Relaxed crystal structures

Cs2CrF5 (P4/mmm), relaxed in HSE06:
{"group": "P4/mmm", "cell": {"a": 6.697, "c": 3.951}, "sites": [["Cs", "2e", 0, 0.5, 0.5], ["Cr", "1a", 0, 0, 0], ["F", "1b", 0, 0, 0.5], ["F", "4j", 0.2002, 0.2002, 0]]}

RbCr2F6 (P4mm), relaxed in r2SCAN+U:
{"group": "P4mm", "cell": {"a": 3.904, "c": 8.981}, "sites": [["Rb", "1b", 0.5, 0.5, 0.25], ["Cr", "1a", 0, 0, -0.0299], ["Cr", "1a", 0, 0, 0.5261], ["F", "1a", 0, 0, 0.1856], ["F", "1a", 0, 0, 0.7636], ["F", "2c", 0.5, 0, -0.0184], ["F", "2c", 0.5, 0, 0.4918]]}

KCr2F6 (P4mm), relaxed in r2SCAN+U:
{"group": "P4mm", "cell": {"a": 3.944, "c": 8.192}, "sites": [["K", "1b", 0.5, 0.5, 0.25], ["Cr", "1a", 0, 0, -0.0098], ["Cr", "1a", 0, 0, 0.5115], ["F", "1a", 0, 0, 0.235], ["F", "1a", 0, 0, 0.7594], ["F", "2c", 0.5, 0, 0.0076], ["F", "2c", 0.5, 0, 0.4859]]}

RbCr2F6 (P2/m), relaxed in r2SCAN+U:
{"group": "P2/m", "cell": {"a": 5.746, "b": 3.955, "c": 5.797, "beta": 91.87}, "sites": [["Rb", "1e", 0.5, 0.5, 0], ["Cr", "1a", 0, 0, 0], ["Cr", "1g", 0.5, 0, 0.5], ["F", "1b", 0, 0.5, 0], ["F", "1h", 0.5, 0.5, 0.5], ["F", "2m", 0.2492, 0, 0.2348], ["F", "2m", 0.2367, 0, 0.7718]]}

CsCrF3 (P4/mmm), relaxed in r2SCAN+U:
{"group": "P4/mmm", "cell": {"a": 4.124, "c": 4.731}, "sites": [["Cs", "1a", 0, 0, 0], ["Cr", "1d", 0.5, 0.5, 0.5], ["F", "1c", 0.5, 0.5, 0], ["F", "2e", 0, 0.5, 0.5]]}

CsCrF3 (P4/mbm), relaxed in r2SCAN+U:
{"group": "P4/mbm", "cell": {"a": 6.439, "c": 4.063}, "sites": [["Cs", "2b", 0, 0, 0.5], ["Cr", "2d", 0, 0.5, 0], ["F", "2c", 0, 0.5, 0.5], ["F", "4g", 0.2157, 0.7157, 0]]}
